Relaxed structures: Ru(0001) on NbN(110) (rock salt structure)

The metal film is strained to fit the substrate, and the learned potential PET-MAD placed it. DFT then relaxed the substrate's upper half and the film's two nearest planes, with the rest of the film rigid.

The strained film alone (56 Ru atoms), relaxed in r2SCAN+rVV10:
56
Lattice="0 4.4031 0 -18.6807 0 0 0 0 27.7351" pbc="T T F"
Ru -18.233 4.291 15.244
Ru -15.562 4.28 15.241
Ru -12.897 4.29 15.244
Ru -10.227 4.289 15.247
Ru -7.558 4.287 15.246
Ru -4.89 4.287 15.245
Ru -2.219 4.29 15.248
Ru -16.899 2.08 15.731
Ru -14.23 2.076 15.73
Ru -11.562 2.072 15.728
Ru -8.894 2.071 15.727
Ru -6.224 2.069 15.727
Ru -3.554 2.07 15.727
Ru -0.884 2.075 15.729
Ru -16.899 4.331 17.449
Ru -14.232 4.33 17.443
Ru -11.563 4.331 17.449
Ru -6.224 4.332 17.45
Ru -3.555 4.332 17.449
Ru -8.894 4.332 17.45
Ru -0.886 4.332 17.453
Ru -18.232 2.136 17.931
Ru -15.565 2.137 17.93
Ru -12.897 2.136 17.93
Ru -10.228 2.136 17.93
Ru -7.559 2.136 17.929
Ru -4.889 2.136 17.929
Ru -2.221 2.136 17.93
Ru -16.898 1.398 19.993
Ru -14.229 1.398 19.993
Ru -11.561 1.398 19.993
Ru -8.892 1.398 19.993
Ru -6.223 1.398 19.993
Ru -3.555 1.398 19.993
Ru -0.886 1.398 19.993
Ru -18.233 3.599 19.993
Ru -15.564 3.599 19.993
Ru -12.895 3.599 19.993
Ru -10.226 3.599 19.993
Ru -7.558 3.599 19.993
Ru -4.889 3.599 19.993
Ru -2.22 3.599 19.993
Ru -18.233 2.132 22.12
Ru -15.564 2.132 22.12
Ru -12.895 2.132 22.12
Ru -10.226 2.132 22.12
Ru -7.558 2.132 22.12
Ru -4.889 2.132 22.12
Ru -2.22 2.132 22.12
Ru -16.898 4.333 22.12
Ru -14.229 4.333 22.12
Ru -11.561 4.333 22.12
Ru -8.892 4.333 22.12
Ru -6.223 4.333 22.12
Ru -3.555 4.333 22.12
Ru -0.886 4.333 22.12

The substrate's slab alone (36 N and 36 Nb atoms), relaxed in r2SCAN+rVV10:
72
Lattice="0 4.4031 0 -18.6807 0 0 0 0 27.7351" pbc="T T F"
N -15.568 2.194 5.5
N -12.454 2.194 5.5
N -9.341 2.194 5.5
N -6.227 2.194 5.5
N -3.114 2.194 5.5
N 0 2.194 5.5
Nb -15.568 0.022 5.72
Nb -12.454 0.022 5.72
Nb -9.341 0.022 5.72
Nb -6.227 0.022 5.72
Nb -3.114 0.022 5.72
Nb 0 0.022 5.72
Nb -17.124 1.99 6.86
Nb -14.011 1.99 6.86
Nb -10.897 1.99 6.86
Nb -7.784 1.99 6.86
Nb -4.67 1.99 6.86
Nb -1.557 1.99 6.86
N -17.124 4.137 7.06
N -14.011 4.137 7.06
N -10.897 4.137 7.06
N -7.784 4.137 7.06
N -4.67 4.137 7.06
N -1.557 4.137 7.06
Nb -15.567 0 8.599
Nb -12.454 0 8.599
Nb -9.34 0 8.599
Nb -6.227 0 8.599
Nb -3.113 0 8.599
Nb 0 0 8.599
N -15.567 2.201 8.599
N -12.454 2.201 8.599
N -9.34 2.201 8.599
N -6.227 2.201 8.599
N -3.113 2.201 8.599
N 0 2.201 8.599
Nb -17.126 2.019 10.076
Nb -14.009 2.019 10.076
Nb -10.899 2.019 10.076
Nb -7.782 2.019 10.076
Nb -4.672 2.019 10.076
Nb -1.555 2.019 10.076
N -17.124 4.224 10.176
N -14.011 4.223 10.176
N -10.897 4.223 10.176
N -7.784 4.223 10.176
N -4.67 4.224 10.176
N -1.557 4.223 10.176
N -15.567 1.883 11.661
N -12.454 1.881 11.664
N -9.34 1.883 11.661
N -6.227 1.881 11.664
N -3.113 1.883 11.661
N 0 1.881 11.664
Nb -15.567 4.124 11.93
Nb -12.453 4.122 11.928
Nb -9.34 4.124 11.93
Nb -6.226 4.122 11.928
Nb -3.113 4.124 11.93
Nb 0.001 4.122 11.928
Nb -17.123 2.133 13.026
Nb -14.011 2.134 13.026
Nb -10.896 2.133 13.026
Nb -7.784 2.134 13.026
Nb -4.669 2.133 13.026
Nb -1.557 2.134 13.026
N -17.124 4.33 13.277
N -14.01 4.33 13.277
N -10.897 4.33 13.277
N -7.783 4.33 13.277
N -4.67 4.33 13.277
N -1.556 4.33 13.277

The strained film alone (56 Ru atoms), relaxed in r2SCAN+rVV10:
56
Lattice="0 4.4031 0 -18.6807 0 0 0 0 27.7351" pbc="T T F"
Ru -16.297 1.198 15.314
Ru -13.628 1.198 15.314
Ru -10.959 1.198 15.314
Ru -8.291 1.198 15.314
Ru -5.622 1.198 15.314
Ru -2.953 1.198 15.314
Ru -0.285 1.198 15.314
Ru -17.631 3.399 15.314
Ru -14.962 3.399 15.314
Ru -12.294 3.399 15.314
Ru -9.625 3.399 15.314
Ru -6.956 3.399 15.314
Ru -4.288 3.399 15.314
Ru -1.619 3.399 15.314
Ru -17.631 1.907 17.418
Ru -14.962 1.907 17.418
Ru -12.294 1.907 17.418
Ru -9.625 1.907 17.418
Ru -6.956 1.907 17.418
Ru -4.288 1.907 17.418
Ru -1.619 1.907 17.418
Ru -16.297 4.109 17.418
Ru -13.628 4.109 17.418
Ru -10.959 4.109 17.418
Ru -8.291 4.109 17.418
Ru -5.622 4.109 17.418
Ru -2.953 4.109 17.418
Ru -0.285 4.109 17.418
Ru -16.296 1.203 19.584
Ru -13.627 1.203 19.584
Ru -10.959 1.203 19.584
Ru -8.29 1.203 19.584
Ru -5.621 1.203 19.584
Ru -2.953 1.203 19.584
Ru -0.284 1.203 19.584
Ru -17.631 3.405 19.584
Ru -14.962 3.405 19.584
Ru -12.293 3.405 19.584
Ru -9.624 3.405 19.584
Ru -6.956 3.405 19.584
Ru -4.287 3.405 19.584
Ru -1.618 3.405 19.584
Ru -17.631 1.937 21.712
Ru -14.962 1.937 21.712
Ru -12.293 1.937 21.712
Ru -9.624 1.937 21.712
Ru -6.956 1.937 21.712
Ru -4.287 1.937 21.712
Ru -1.618 1.937 21.712
Ru -16.296 4.139 21.712
Ru -13.627 4.139 21.712
Ru -10.959 4.139 21.712
Ru -8.29 4.139 21.712
Ru -5.621 4.139 21.712
Ru -2.953 4.139 21.712
Ru -0.284 4.139 21.712
